Relaxed structures from a DFT study of P on Si's site at the C core of the basal 90° Shockley partial in SiC (P63mc)

They can include metastable forms and reference structures, such as a clean host or a free molecule. Learned potentials proposed many of the starting structures, and made any amorphous part.

The defect in the dipole's cell (C448PSi447, charge +1), relaxed in r2SCAN:
896
Lattice="19.5527 -20.1928 -1.5565 17.7566 20.1928 1.5522 0 0 12.3107" pbc="T T T"
C 8.892 -5.5 -0.064
C 17.58 -17.965 -0.014
Si 19.37 -17.342 -0.009
C 19.455 -15.449 -0.01
Si 15.939 -14.795 -0.011
Si 21.242 -14.823 -0.011
C 15.97 -12.904 -0.011
C 21.284 -12.92 -0.013
Si 14.206 -12.276 -0.011
Si 19.512 -12.288 -0.012
Si 24.852 -12.308 -0.02
C 14.204 -10.401 -0.012
C 19.52 -10.395 -0.011
C 24.865 -10.398 -0.014
Si 12.429 -9.792 -0.014
Si 17.742 -9.766 -0.011
Si 23.083 -9.755 -0.012
Si 28.432 -9.76 -0.016
C 12.412 -7.915 -0.018
C 17.72 -7.872 -0.01
C 23.076 -7.844 -0.009
C 28.442 -7.832 -0.009
Si 8.883 -7.353 -0.035
Si 14.172 -7.286 -0.011
Si 19.49 -7.241 -0.009
Si 24.858 -7.198 -0.008
Si 30.234 -7.206 -0.017
C 14.131 -5.406 -0.008
C 19.435 -5.35 -0.008
C 24.829 -5.286 -0.003
C 30.261 -5.289 -0.021
Si 10.646 -4.887 -0.019
Si 5.408 -4.812 -0.022
Si 15.876 -4.751 -0.005
Si 21.201 -4.706 -0.009
Si 32.082 -4.689 -0.012
Si 26.619 -4.618 0.031
C 10.66 -3.047 -0.013
C 5.493 -2.924 -0.019
C 15.774 -2.857 0.002
C 21.083 -2.81 -0.011
C 32.164 -2.784 -0.016
Si 13.994 -2.259 0.008
Si 3.79 -2.238 0.01
Si 19.265 -2.198 -0.006
Si 24.641 -2.115 0.012
Si 30.375 -2.108 -0.029
C 13.786 -0.368 0.032
C 19.049 -0.312 -0.005
C 36.013 -0.304 -0.006
C 26.563 -2.684 0.091
C 4.058 -0.345 0.071
Si 5.931 0.244 0.123
Si 12.006 0.239 0.076
Si 27.169 0.537 0.371
Si 9.411 0.211 1.195
C 8.078 -3.022 1.357
Si 25.077 0.535 1.404
C 8.969 2.096 1.409
C 20.232 -17.98 1.533
Si 22.039 -17.361 1.536
C 22.12 -15.465 1.529
C 16.806 -15.432 1.527
Si 18.584 -14.808 1.527
Si 23.918 -14.849 1.521
C 13.326 -12.882 1.528
C 18.623 -12.912 1.527
C 23.954 -12.939 1.521
Si 16.856 -12.282 1.527
Si 22.178 -12.294 1.525
C 11.549 -10.409 1.526
C 16.86 -10.397 1.527
C 22.191 -10.394 1.527
C 27.54 -10.409 1.522
Si 9.772 -9.807 1.524
Si 15.085 -9.778 1.527
Si 20.408 -9.762 1.528
Si 25.76 -9.754 1.525
C 9.765 -7.941 1.511
C 15.063 -7.893 1.526
C 20.391 -7.861 1.529
C 25.762 -7.832 1.529
Si 11.529 -7.326 1.526
Si 16.825 -7.258 1.529
Si 22.167 -7.225 1.529
Si 27.549 -7.187 1.534
C 6.259 -5.453 1.515
C 11.509 -5.46 1.529
C 16.772 -5.371 1.532
C 22.118 -5.33 1.531
C 27.557 -5.268 1.547
Si 8.03 -4.875 1.455
Si 13.244 -4.79 1.531
Si 18.528 -4.727 1.532
Si 23.892 -4.676 1.533
Si 29.385 -4.656 1.533
C 2.891 -2.87 1.541
C 13.17 -2.897 1.542
C 18.412 -2.832 1.534
C 23.774 -2.781 1.536
C 29.455 -2.759 1.533
Si 6.375 -2.356 1.525
Si 11.401 -2.313 1.528
Si 16.613 -2.218 1.543
Si 21.938 -2.175 1.533
Si 33.118 -2.173 1.527
C 21.688 -0.292 1.53
C 33.361 -0.281 1.501
Si 19.891 0.329 1.54
Si 35.162 0.336 1.524
Si 29.926 0.395 1.524
C 19.723 2.221 1.542
Si 5.18 2.799 1.544
Si 10.75 2.76 1.517
Si 16.156 2.824 1.546
Si 21.469 2.866 1.54
Si 31.858 2.894 1.544
C 5.249 4.698 1.535
C 10.689 4.658 1.53
C 16.067 4.712 1.542
C 21.395 4.75 1.545
C 31.921 4.78 1.543
Si 7.054 5.31 1.508
Si 12.47 5.319 1.54
Si 17.84 5.357 1.543
Si 28.426 5.458 1.548
C 7.078 7.229 1.526
C 12.444 7.226 1.54
C 17.798 7.251 1.543
C 23.118 7.283 1.547
C 28.426 7.323 1.543
Si 10.655 7.854 1.537
Si 16.014 7.872 1.543
Si 21.342 7.888 1.544
Si 26.651 7.915 1.548
C 10.657 9.77 1.541
C 16.007 9.764 1.543
C 21.329 9.766 1.542
C 26.644 9.778 1.538
Si 14.229 10.402 1.543
Si 19.558 10.397 1.543
Si 24.867 10.383 1.54
C 14.252 12.308 1.546
C 19.572 12.287 1.544
C 24.867 12.253 1.535
Si 16.04 12.93 1.546
Si 21.347 12.899 1.542
C 16.097 14.824 1.549
C 21.39 14.781 1.543
Si 17.892 15.45 1.549
Si 27.661 -2.092 1.608
C 11.159 -0.422 1.582
C 1.347 -0.317 1.551
C 16.39 -0.331 1.559
Si 3.153 0.303 1.568
Si 14.576 0.286 1.588
C 3.354 2.194 1.551
C 14.381 2.177 1.55
C 30.083 2.288 1.558
C 24.91 2.387 1.552
Si 26.662 2.991 1.602
C 26.664 4.847 1.574
Si 23.147 5.404 1.551
C 18.007 17.346 1.555
Si 16.257 17.994 1.552
C 28.155 -0.239 1.737
C 6.751 -0.521 1.759
C 8.287 -0.526 2.469
Si 8.811 -2.357 2.903
Si 8.882 -7.34 3.045
C 8.879 -5.476 3.019
Si 10.618 -4.832 3.05
Si 24.682 -2.119 3.044
C 24.407 -0.237 3.001
C 30.82 -0.249 3.015
Si 22.552 0.36 3.049
Si 7.938 2.72 2.971
C 7.955 4.641 3.025
C 17.575 -17.964 3.066
Si 19.366 -17.341 3.069
C 19.452 -15.448 3.067
Si 15.949 -14.782 3.067
Si 21.24 -14.822 3.066
C 15.977 -12.896 3.067
C 21.282 -12.92 3.064
Si 14.208 -12.278 3.068
Si 19.51 -12.288 3.066
Si 24.854 -12.31 3.058
C 14.206 -10.403 3.067
C 19.52 -10.395 3.067
C 24.867 -10.399 3.064
Si 12.432 -9.795 3.064
Si 17.742 -9.767 3.067
Si 23.084 -9.756 3.066
Si 28.432 -9.76 3.064
C 12.418 -7.924 3.06
C 17.719 -7.874 3.068
C 23.076 -7.845 3.068
C 28.442 -7.832 3.074
Si 14.174 -7.286 3.063
Si 19.489 -7.242 3.069
Si 24.859 -7.199 3.068
Si 30.235 -7.206 3.075
C 14.133 -5.406 3.065
C 19.434 -5.352 3.071
C 24.831 -5.289 3.069
C 30.263 -5.29 3.084
Si 5.41 -4.818 3.064
Si 15.875 -4.748 3.071
Si 21.2 -4.708 3.07
Si 32.088 -4.697 3.074
Si 26.622 -4.621 3.076
C 5.5 -2.939 3.071
C 10.578 -2.933 3.057
C 15.77 -2.853 3.079
C 21.078 -2.815 3.071
C 32.183 -2.803 3.079
C 26.57 -2.688 3.078
Si 13.983 -2.25 3.086
Si 3.786 -2.248 3.08
Si 19.264 -2.199 3.074
Si 30.413 -2.112 3.07
C 13.698 -0.367 3.141
C 3.976 -0.349 3.11
C 19.043 -0.315 3.073
C 36.003 -0.302 3.075
Si 5.767 0.242 3.146
Si 0.504 0.321 3.093
Si 17.249 0.312 3.086
Si 32.564 0.361 3.052
C 6.07 2.132 3.067
C 11.662 2.119 3.085
C 17.069 2.204 3.082
C 22.353 2.247 3.081
C 32.711 2.255 3.076
C 27.526 2.377 3.149
Si 13.454 2.786 3.089
Si 18.826 2.845 3.079
Si 24.07 2.93 3.101
Si 34.485 2.871 3.076
Si 29.277 2.999 3.093
C 13.377 4.681 3.08
C 18.74 4.731 3.081
C 24.03 4.801 3.101
C 29.3 4.851 3.083
Si 9.757 5.281 3.064
Si 15.159 5.338 3.082
Si 20.501 5.375 3.082
Si 25.782 5.445 3.107
Si 31.07 5.436 3.082
C 9.758 7.207 3.075
C 15.122 7.239 3.082
C 20.463 7.263 3.082
C 25.769 7.312 3.091
Si 7.977 7.865 3.069
Si 13.334 7.862 3.081
Si 18.684 7.879 3.082
Si 23.994 7.904 3.086
Si 29.31 7.918 3.082
C 13.332 9.766 3.083
C 18.672 9.765 3.082
C 23.983 9.771 3.08
Si 11.553 10.419 3.081
Si 16.899 10.4 3.082
Si 22.211 10.391 3.081
C 11.568 12.342 3.085
C 16.919 12.297 3.084
C 22.218 12.272 3.08
Si 18.7 12.918 3.084
Si 23.991 12.869 3.073
Si 13.367 12.951 3.084
C 18.755 14.808 3.086
C 13.412 14.851 3.085
Si 20.539 15.428 3.084
Si 15.222 15.467 3.087
C 15.33 17.365 3.088
Si 18.912 17.979 3.094
Si 11.826 0.221 3.184
Si 27.875 0.564 3.443
Si 8.343 0.216 4.3
C 8.062 -3.002 4.495
Si 29.97 0.54 4.473
C 8.797 2.082 4.503
C 20.231 -17.978 4.607
Si 22.036 -17.358 4.61
C 22.119 -15.464 4.603
C 16.804 -15.434 4.606
Si 18.583 -14.809 4.607
Si 23.917 -14.848 4.596
C 13.322 -12.889 4.607
C 18.623 -12.913 4.606
C 23.953 -12.938 4.597
Si 16.856 -12.281 4.607
Si 22.177 -12.294 4.602
C 11.549 -10.409 4.603
C 16.86 -10.397 4.607
C 22.191 -10.394 4.604
C 27.539 -10.411 4.599
Si 9.773 -9.808 4.598
Si 15.084 -9.776 4.605
Si 20.409 -9.761 4.606
Si 25.76 -9.753 4.603
C 9.766 -7.943 4.583
C 15.062 -7.89 4.604
C 20.392 -7.859 4.607
C 25.761 -7.83 4.608
Si 11.528 -7.323 4.59
Si 16.824 -7.257 4.607
Si 22.17 -7.223 4.607
Si 27.544 -7.178 4.613
C 6.259 -5.46 4.597
C 11.507 -5.454 4.583
C 16.771 -5.37 4.609
C 22.124 -5.325 4.609
C 27.534 -5.244 4.625
Si 8.021 -4.867 4.555
Si 13.249 -4.801 4.603
Si 18.527 -4.727 4.61
Si 23.903 -4.668 4.607
Si 29.339 -4.605 4.609
C 2.894 -2.865 4.62
C 13.182 -2.917 4.614
C 18.41 -2.833 4.613
C 23.807 -2.766 4.599
C 29.337 -2.631 4.605
Si 11.418 -2.366 4.628
Si 6.377 -2.299 4.608
Si 16.614 -2.218 4.616
Si 21.949 -2.172 4.603
Si 33.128 -2.174 4.609
C 1.362 -0.317 4.641
C 16.402 -0.331 4.625
C 21.689 -0.293 4.581
C 33.362 -0.282 4.607
Si 14.598 0.289 4.637
Si 19.89 0.328 4.603
Si 35.16 0.337 4.617
Si 25.117 0.387 4.6
C 3.369 2.189 4.634
C 14.397 2.18 4.623
C 19.718 2.22 4.617
C 24.957 2.285 4.633
C 30.141 2.391 4.621
Si 10.679 2.688 4.593
Si 5.199 2.784 4.626
Si 16.164 2.827 4.62
Si 21.463 2.866 4.617
Si 31.891 2.936 4.618
C 10.655 4.618 4.61
C 5.256 4.688 4.615
C 16.072 4.714 4.62
C 21.392 4.751 4.621
C 26.662 4.834 4.649
C 31.94 4.809 4.619
Si 7.061 5.296 4.587
Si 12.453 5.299 4.615
Si 17.842 5.358 4.62
Si 23.141 5.417 4.627
Si 28.426 5.447 4.631
C 7.081 7.221 4.604
C 12.436 7.215 4.618
C 17.799 7.252 4.62
C 23.114 7.291 4.624
C 28.425 7.316 4.623
Si 10.652 7.855 4.614
Si 16.015 7.872 4.62
Si 21.34 7.891 4.622
Si 26.651 7.914 4.626
C 10.657 9.771 4.619
C 16.007 9.765 4.621
C 21.327 9.768 4.62
C 26.644 9.776 4.616
Si 14.23 10.405 4.621
Si 19.557 10.397 4.621
Si 24.868 10.385 4.617
C 14.251 12.311 4.623
C 19.572 12.287 4.622
C 24.868 12.257 4.612
Si 16.041 12.931 4.623
Si 21.347 12.898 4.62
C 16.096 14.825 4.625
C 21.39 14.78 4.621
Si 17.892 15.451 4.626
C 18.006 17.349 4.632
Si 16.254 17.995 4.629
Si 27.379 -2.064 4.674
C 6.599 -0.402 4.687
Si 3.18 0.298 4.666
Si 26.668 2.973 4.676
C 26.892 -0.233 4.799
C 11.028 -0.536 4.852
C 9.489 -0.549 5.535
Si 8.97 -2.387 5.975
C 17.58 -17.965 6.141
Si 19.37 -17.342 6.146
C 19.455 -15.449 6.145
Si 15.939 -14.795 6.144
Si 21.242 -14.823 6.144
C 15.97 -12.904 6.144
C 21.283 -12.92 6.142
Si 14.206 -12.276 6.144
Si 19.511 -12.288 6.143
Si 24.851 -12.308 6.135
C 14.204 -10.401 6.143
C 19.52 -10.395 6.144
C 24.865 -10.398 6.141
Si 12.429 -9.792 6.141
Si 17.742 -9.766 6.145
Si 23.083 -9.755 6.143
Si 28.433 -9.761 6.139
C 12.411 -7.915 6.136
C 17.72 -7.872 6.145
C 23.076 -7.844 6.146
C 28.442 -7.833 6.146
Si 8.883 -7.354 6.12
Si 14.172 -7.286 6.143
Si 19.49 -7.241 6.146
Si 24.858 -7.198 6.147
Si 30.235 -7.206 6.138
C 8.891 -5.501 6.092
C 14.13 -5.405 6.146
C 19.435 -5.35 6.148
C 30.261 -5.289 6.135
Si 10.644 -4.888 6.138
Si 5.408 -4.813 6.133
Si 15.876 -4.75 6.148
Si 21.201 -4.706 6.147
Si 32.082 -4.689 6.144
C 5.492 -2.925 6.135
C 21.083 -2.81 6.145
C 32.164 -2.784 6.139
Si 30.375 -2.108 6.127
C 24.231 -0.261 6.104
C 36.013 -0.304 6.149
C 30.643 -0.216 6.079
Si 22.488 0.351 6.13
Si 32.497 0.371 6.125
C 11.691 2.12 6.141
Si 7.945 2.727 6.086
Si 13.469 2.802 6.149
C 7.958 4.644 6.126
Si 9.757 5.28 6.143
Si 7.977 7.863 6.146
C 24.829 -5.286 6.152
Si 26.619 -4.618 6.186
C 10.653 -3.049 6.152
C 15.773 -2.856 6.156
C 26.563 -2.684 6.247
Si 13.993 -2.258 6.155
Si 3.79 -2.238 6.165
Si 19.265 -2.198 6.15
Si 24.641 -2.115 6.168
C 13.782 -0.366 6.183
C 4.057 -0.345 6.226
C 19.049 -0.312 6.155
Si 12.002 0.241 6.221
Si 0.5 0.323 6.167
Si 17.239 0.313 6.166
C 6.099 2.141 6.183
C 17.067 2.204 6.163
C 22.344 2.246 6.152
C 32.699 2.257 6.155
C 27.514 2.354 6.227
Si 18.828 2.842 6.159
Si 24.065 2.934 6.155
Si 29.268 2.947 6.176
Si 34.481 2.868 6.158
C 13.382 4.688 6.155
C 18.74 4.729 6.16
C 24.027 4.803 6.159
C 29.293 4.82 6.169
Si 15.163 5.341 6.155
Si 20.502 5.374 6.161
Si 25.782 5.443 6.181
Si 31.063 5.425 6.16
C 9.76 7.205 6.154
C 15.123 7.24 6.158
C 20.463 7.262 6.161
C 25.769 7.311 6.167
Si 13.335 7.86 6.156
Si 18.684 7.879 6.16
Si 23.994 7.904 6.163
Si 29.31 7.92 6.16
C 13.333 9.763 6.158
C 18.672 9.765 6.16
C 23.984 9.771 6.157
Si 11.555 10.414 6.159
Si 16.899 10.399 6.16
Si 22.211 10.391 6.158
C 11.574 12.33 6.163
C 16.919 12.297 6.162
C 22.218 12.271 6.158
Si 13.369 12.948 6.164
Si 18.7 12.919 6.161
Si 23.991 12.866 6.152
C 13.418 14.847 6.167
C 18.754 14.809 6.164
Si 20.539 15.43 6.163
Si 15.225 15.466 6.166
C 15.336 17.364 6.169
Si 18.914 17.98 6.174
Si 5.93 0.244 6.275
Si 27.169 0.537 6.526
Si 9.388 0.219 7.363
C 8.071 -3.028 7.518
Si 8.027 -4.88 7.612
Si 25.078 0.535 7.559
C 8.964 2.098 7.569
C 20.232 -17.98 7.688
Si 22.039 -17.361 7.691
C 22.12 -15.466 7.684
C 16.806 -15.432 7.682
Si 18.584 -14.808 7.682
Si 23.918 -14.849 7.677
C 13.326 -12.882 7.683
C 18.623 -12.912 7.682
C 23.953 -12.939 7.676
Si 16.856 -12.282 7.682
Si 22.177 -12.294 7.681
C 11.549 -10.409 7.682
C 16.86 -10.397 7.682
C 22.191 -10.394 7.682
C 27.54 -10.41 7.678
Si 9.772 -9.808 7.679
Si 15.085 -9.778 7.682
Si 20.408 -9.762 7.683
Si 25.76 -9.754 7.68
C 9.765 -7.942 7.666
C 15.063 -7.893 7.681
C 20.391 -7.861 7.685
C 25.762 -7.832 7.685
Si 11.529 -7.329 7.681
Si 16.825 -7.258 7.684
Si 22.167 -7.225 7.685
Si 27.549 -7.188 7.69
C 6.257 -5.455 7.67
C 11.509 -5.463 7.685
C 16.771 -5.369 7.688
C 22.118 -5.33 7.687
C 27.557 -5.268 7.702
Si 13.244 -4.796 7.684
Si 18.527 -4.726 7.687
Si 23.892 -4.676 7.689
Si 29.385 -4.656 7.688
C 2.891 -2.87 7.696
C 13.169 -2.897 7.696
C 18.409 -2.831 7.69
C 23.774 -2.781 7.691
C 29.455 -2.759 7.688
Si 6.37 -2.359 7.68
Si 11.402 -2.333 7.687
Si 16.61 -2.218 7.696
Si 21.938 -2.174 7.688
Si 33.118 -2.173 7.682
C 1.347 -0.317 7.706
C 16.378 -0.331 7.72
C 21.689 -0.292 7.686
C 33.362 -0.281 7.656
Si 3.152 0.303 7.722
Si 14.57 0.296 7.722
Si 19.892 0.329 7.696
Si 35.162 0.336 7.679
Si 29.926 0.395 7.679
C 3.354 2.194 7.706
C 14.384 2.179 7.703
C 19.724 2.221 7.697
C 30.083 2.288 7.714
C 24.91 2.387 7.707
Si 5.179 2.799 7.699
Si 10.742 2.751 7.653
Si 16.162 2.826 7.7
Si 21.47 2.866 7.695
Si 31.858 2.894 7.699
C 10.692 4.647 7.692
C 5.248 4.698 7.69
C 16.067 4.712 7.697
C 21.395 4.75 7.7
C 26.664 4.847 7.729
C 31.921 4.78 7.698
Si 7.053 5.311 7.663
Si 12.47 5.315 7.693
Si 17.84 5.357 7.698
Si 23.147 5.404 7.706
Si 28.426 5.458 7.703
C 7.077 7.229 7.682
C 12.443 7.222 7.696
C 17.797 7.251 7.698
C 23.118 7.283 7.702
C 28.426 7.323 7.698
Si 10.655 7.854 7.693
Si 16.013 7.87 7.698
Si 21.342 7.888 7.699
Si 26.651 7.915 7.703
C 10.658 9.77 7.697
C 16.006 9.763 7.699
C 21.329 9.766 7.697
C 26.644 9.778 7.693
Si 14.229 10.402 7.699
Si 19.558 10.397 7.698
Si 24.867 10.383 7.695
C 14.252 12.307 7.702
C 19.572 12.287 7.699
C 24.866 12.252 7.69
Si 16.041 12.93 7.702
Si 21.347 12.899 7.697
C 16.097 14.823 7.704
C 21.39 14.781 7.698
Si 17.892 15.45 7.704
C 18.007 17.346 7.71
Si 16.257 17.994 7.707
Si 27.661 -2.092 7.763
C 11.173 -0.402 7.79
Si 26.662 2.991 7.758
C 6.747 -0.522 7.912
C 28.155 -0.239 7.893
C 8.278 -0.529 8.628
Si 8.803 -2.361 9.06
Si 7.933 2.727 9.129
C 17.575 -17.964 9.221
Si 19.366 -17.341 9.224
C 19.452 -15.448 9.222
Si 15.949 -14.782 9.222
Si 21.24 -14.822 9.221
C 15.977 -12.897 9.222
C 21.282 -12.92 9.22
Si 14.208 -12.278 9.223
Si 19.51 -12.288 9.221
Si 24.853 -12.31 9.213
C 14.207 -10.403 9.222
C 19.52 -10.395 9.222
C 24.867 -10.399 9.219
Si 12.432 -9.796 9.22
Si 17.741 -9.767 9.222
Si 23.084 -9.756 9.221
Si 28.432 -9.76 9.22
C 12.418 -7.926 9.215
C 17.719 -7.873 9.223
C 23.076 -7.845 9.223
C 28.442 -7.832 9.229
Si 8.882 -7.343 9.2
Si 14.174 -7.288 9.218
Si 19.489 -7.242 9.224
Si 24.859 -7.199 9.224
Si 30.235 -7.206 9.231
C 8.878 -5.479 9.175
C 14.133 -5.407 9.219
C 19.433 -5.351 9.226
C 24.831 -5.289 9.225
C 30.263 -5.29 9.239
Si 5.408 -4.819 9.22
Si 10.617 -4.84 9.205
Si 15.874 -4.749 9.226
Si 21.199 -4.708 9.226
Si 32.088 -4.697 9.23
Si 26.622 -4.621 9.231
C 5.497 -2.939 9.228
C 10.574 -2.937 9.212
C 15.764 -2.845 9.233
C 21.077 -2.815 9.226
C 32.183 -2.803 9.234
C 26.571 -2.688 9.234
Si 13.972 -2.266 9.241
Si 3.784 -2.248 9.235
Si 19.263 -2.199 9.23
Si 24.682 -2.119 9.2
Si 30.413 -2.112 9.225
C 19.04 -0.314 9.228
C 36.003 -0.302 9.23
C 24.407 -0.237 9.156
C 30.82 -0.249 9.17
Si 0.504 0.321 9.248
Si 17.246 0.314 9.242
Si 22.553 0.36 9.205
Si 32.564 0.361 9.207
C 6.069 2.131 9.222
C 11.672 2.057 9.246
C 17.07 2.206 9.237
C 22.353 2.247 9.237
C 32.711 2.255 9.232
Si 13.477 2.781 9.246
Si 18.828 2.846 9.234
Si 34.485 2.871 9.232
Si 29.277 2.999 9.248
C 7.953 4.643 9.181
C 13.37 4.669 9.236
C 18.74 4.731 9.236
C 29.3 4.851 9.238
Si 9.755 5.277 9.22
Si 15.159 5.334 9.238
Si 20.502 5.375 9.238
Si 31.07 5.436 9.237
C 9.759 7.203 9.23
C 15.119 7.234 9.237
C 20.463 7.263 9.238
C 25.769 7.312 9.246
Si 7.977 7.864 9.224
Si 13.333 7.86 9.237
Si 18.684 7.879 9.237
Si 23.994 7.904 9.241
Si 29.31 7.918 9.237
C 13.332 9.765 9.238
C 18.672 9.765 9.237
C 23.983 9.771 9.235
Si 11.553 10.419 9.236
Si 16.899 10.399 9.238
Si 22.211 10.391 9.236
C 11.569 12.342 9.24
C 16.919 12.297 9.24
C 22.217 12.271 9.235
Si 18.7 12.918 9.239
Si 23.99 12.867 9.228
Si 13.367 12.951 9.239
C 18.754 14.808 9.242
C 13.412 14.851 9.24
Si 20.539 15.427 9.239
Si 15.222 15.467 9.242
C 15.33 17.365 9.244
Si 18.912 17.979 9.25
C 3.975 -0.35 9.265
C 13.644 -0.345 9.299
Si 5.764 0.241 9.3
P 11.832 0.218 9.323
C 27.526 2.377 9.304
Si 24.071 2.93 9.257
C 24.03 4.802 9.256
Si 25.783 5.445 9.262
Si 27.875 0.564 9.599
Si 8.331 0.219 10.44
C 8.059 -3.006 10.649
Si 29.97 0.54 10.628
C 9.766 -7.944 10.739
Si 11.528 -7.326 10.745
C 11.509 -5.457 10.738
Si 8.02 -4.87 10.711
C 21.69 -0.293 10.735
C 8.793 2.082 10.655
Si 7.06 5.297 10.743
C 20.231 -17.978 10.762
Si 22.036 -17.358 10.766
C 22.119 -15.464 10.758
C 16.804 -15.434 10.761
Si 18.583 -14.809 10.762
Si 23.917 -14.848 10.752
C 13.322 -12.889 10.762
C 18.623 -12.913 10.761
C 23.953 -12.938 10.752
Si 16.856 -12.282 10.762
Si 22.177 -12.294 10.758
C 11.55 -10.409 10.759
C 16.86 -10.397 10.762
C 22.191 -10.394 10.76
C 27.539 -10.411 10.755
Si 9.773 -9.809 10.754
Si 15.084 -9.776 10.76
Si 20.409 -9.761 10.761
Si 25.76 -9.753 10.758
C 15.062 -7.89 10.76
C 20.392 -7.859 10.762
C 25.761 -7.83 10.763
Si 16.824 -7.257 10.762
Si 22.17 -7.223 10.762
Si 27.544 -7.178 10.768
C 6.258 -5.461 10.752
C 16.77 -5.369 10.764
C 22.124 -5.325 10.764
C 27.534 -5.244 10.781
Si 13.252 -4.808 10.76
Si 18.526 -4.727 10.765
Si 23.903 -4.669 10.762
Si 29.339 -4.605 10.764
C 2.893 -2.865 10.776
C 13.187 -2.922 10.77
C 18.407 -2.832 10.767
C 23.807 -2.766 10.754
C 29.337 -2.631 10.761
Si 11.425 -2.386 10.773
Si 6.375 -2.3 10.764
Si 16.611 -2.218 10.774
Si 21.949 -2.172 10.758
Si 33.128 -2.174 10.764
Si 27.379 -2.064 10.829
C 6.598 -0.403 10.844
C 1.362 -0.317 10.796
C 16.39 -0.331 10.773
C 33.362 -0.282 10.762
Si 3.179 0.298 10.822
Si 14.591 0.297 10.812
Si 19.891 0.329 10.757
Si 35.16 0.337 10.772
Si 25.118 0.387 10.755
C 3.368 2.189 10.789
C 14.4 2.181 10.782
C 19.719 2.221 10.772
C 24.957 2.285 10.788
C 30.141 2.391 10.777
Si 10.67 2.677 10.769
Si 5.199 2.784 10.783
Si 16.17 2.829 10.778
Si 21.463 2.866 10.773
Si 31.891 2.936 10.773
Si 26.668 2.973 10.831
C 10.659 4.604 10.759
C 5.256 4.688 10.77
C 16.071 4.714 10.775
C 21.392 4.751 10.776
C 26.662 4.834 10.805
C 31.94 4.809 10.774
Si 12.453 5.294 10.773
Si 17.843 5.359 10.775
Si 23.141 5.417 10.783
Si 28.426 5.447 10.787
C 7.08 7.222 10.759
C 12.435 7.211 10.772
C 17.799 7.252 10.776
C 23.114 7.291 10.78
C 28.426 7.316 10.779
Si 10.652 7.854 10.769
Si 16.014 7.871 10.775
Si 21.34 7.891 10.777
Si 26.651 7.914 10.782
C 10.658 9.77 10.773
C 16.007 9.764 10.776
C 21.327 9.768 10.775
C 26.643 9.776 10.771
Si 14.23 10.404 10.776
Si 19.557 10.397 10.776
Si 24.868 10.384 10.772
C 14.251 12.31 10.778
C 19.571 12.287 10.777
C 24.867 12.256 10.767
Si 16.041 12.931 10.778
Si 21.346 12.898 10.775
C 16.096 14.825 10.78
C 21.389 14.779 10.776
Si 17.892 15.451 10.781
C 18.005 17.349 10.787
Si 16.254 17.995 10.785
C 11.069 -0.532 10.955
C 26.892 -0.233 10.954
C 9.5 -0.545 11.636
Si 8.979 -2.385 12.115
C 30.643 -0.216 12.235
Si 7.946 2.726 12.247
C 24.231 -0.261 12.259
Si 0.5 0.323 12.323
Si 17.238 0.312 12.321
Si 22.488 0.351 12.285
Si 32.497 0.371 12.28
C 6.099 2.141 12.338
C 11.69 2.119 12.296
C 17.067 2.203 12.318
C 22.344 2.246 12.307
C 32.699 2.257 12.311
Si 13.468 2.801 12.312
Si 18.827 2.842 12.314
Si 24.065 2.934 12.31
Si 29.268 2.947 12.331
Si 34.481 2.868 12.313
C 7.958 4.644 12.28
C 13.382 4.688 12.312
C 18.74 4.729 12.315
C 24.027 4.803 12.314
C 29.293 4.82 12.324
Si 9.758 5.28 12.299
Si 15.162 5.341 12.313
Si 20.502 5.374 12.316
Si 25.782 5.443 12.336
Si 31.063 5.425 12.315
C 9.76 7.205 12.305
C 15.123 7.239 12.313
C 20.463 7.262 12.316
C 25.769 7.311 12.323
Si 7.977 7.863 12.301
Si 13.335 7.86 12.311
Si 18.684 7.879 12.315
Si 23.994 7.903 12.318
Si 29.31 7.919 12.315
C 13.333 9.763 12.313
C 18.672 9.765 12.315
C 23.984 9.771 12.313
Si 11.555 10.414 12.314
Si 16.899 10.399 12.315
Si 22.211 10.39 12.314
C 11.574 12.33 12.318
C 16.919 12.297 12.317
C 22.217 12.27 12.313
Si 13.369 12.948 12.319
Si 18.7 12.919 12.317
Si 23.991 12.865 12.308
C 13.418 14.847 12.322
C 18.754 14.809 12.319
Si 20.539 15.43 12.318
Si 15.225 15.466 12.321
C 15.336 17.364 12.324
Si 18.913 17.98 12.33
C 27.514 2.354 12.383
